Relaxed structures from a DFT study of the reaction Ru(CO)4* → Ru(CO)3* + CO* on Al-terminated RuAl(100) precovered with 3.7 C2H5 per nm²

They can include metastable forms and reference structures, such as a clean host or a free molecule. Learned potentials proposed many of the starting structures, and made any amorphous part.

A slab (Al48C8H20Ru36), relaxed in rev-vdW-DF2 with the first 48 atoms held:
112
Lattice="10.7907 0 0 -4.1503 9.9606 0 0 0 27.5" pbc="T T F"
Al 0 0 6
Al 4.15 0.83 6
Al 8.3 1.66 6
Al 1.66 2.49 6
Al 5.81 3.32 6
Al -0.83 4.15 6
Al 3.32 4.98 6
Al 7.471 5.81 6
Al 0.83 6.64 6
Al 4.98 7.471 6
Al -1.66 8.3 6
Al 2.49 9.131 6
Ru 2.075 0.415 7.496
Ru 6.225 1.245 7.496
Ru -0.415 2.075 7.496
Ru 3.735 2.905 7.496
Ru 7.886 3.735 7.496
Ru 1.245 4.565 7.496
Ru 5.395 5.395 7.496
Ru -1.245 6.225 7.496
Ru 2.905 7.056 7.496
Ru 7.055 7.886 7.496
Ru 0.415 8.716 7.496
Ru 4.565 9.546 7.496
Al 0 0 8.993
Al 4.15 0.83 8.993
Al 8.3 1.66 8.993
Al 1.66 2.49 8.993
Al 5.81 3.32 8.993
Al -0.83 4.15 8.993
Al 3.32 4.98 8.993
Al 7.471 5.81 8.993
Al 0.83 6.64 8.993
Al 4.98 7.471 8.993
Al -1.66 8.3 8.993
Al 2.49 9.131 8.993
Ru 2.075 0.415 10.489
Ru 6.225 1.245 10.489
Ru -0.415 2.075 10.489
Ru 3.735 2.905 10.489
Ru 7.886 3.735 10.489
Ru 1.245 4.565 10.489
Ru 5.395 5.395 10.489
Ru -1.245 6.225 10.489
Ru 2.905 7.056 10.489
Ru 7.055 7.886 10.489
Ru 0.415 8.716 10.489
Ru 4.565 9.546 10.489
Al 0.022 0.005 11.982
Al 4.145 0.826 12
Al 8.303 1.653 11.966
Al 1.664 2.47 12
Al 5.79 3.327 11.975
Al -0.831 4.159 11.964
Al 3.325 4.969 11.977
Al 7.47 5.812 11.966
Al 0.844 6.651 11.978
Al 4.988 7.471 11.987
Al -1.668 8.32 12
Al 2.473 9.122 11.976
Ru 6.216 1.248 13.5
Ru -0.406 2.084 13.506
Ru 7.879 3.727 13.507
Ru 1.251 4.544 13.51
Ru 5.39 5.424 13.525
Ru -1.238 6.259 13.505
Ru 2.941 7.056 13.527
Ru 7.059 7.891 13.516
Ru 4.568 9.525 13.507
Ru 2.122 0.417 13.595
Ru 3.699 2.866 13.555
Ru 0.369 8.728 13.559
Al 0.018 0.003 14.769
Al 8.305 1.637 14.767
Al 5.78 3.333 14.763
Al -0.832 4.177 14.759
Al 3.323 4.96 14.79
Al 7.476 5.817 14.758
Al 0.857 6.639 14.768
Al 2.47 9.126 14.77
Al 4.193 0.838 15.101
Al 1.628 2.476 15.089
Al 5.008 7.491 15.076
Al -1.692 8.291 15.11
C 4.634 0.946 17.08
C 1.34 2.593 17.085
H -2.405 6.884 17.081
C 5.012 7.582 17.091
C -1.826 7.835 17.082
H 2.363 9.756 17.051
H 5.114 1.935 17.233
H 0.253 2.747 17.237
H 1.878 4.681 17.43
H 6.018 7.284 17.439
H 4.908 8.645 17.384
H 1.552 1.606 17.529
H 2.936 7.013 17.517
H -0.829 7.533 17.459
H 4.089 5.667 17.575
H 0.938 8.822 17.578
H -3.404 9.254 17.648
C 1.405 9.818 17.625
H 3.712 0.981 17.682
H 3.208 3.537 17.711
C 2.12 3.677 17.823
C 3.964 6.738 17.812
C -2.481 8.809 18.063
H -1.808 9.643 18.305
H 5.875 0.024 18.669
H 1.913 3.707 18.907
H 4.018 6.822 18.912
H -2.764 8.333 19.017
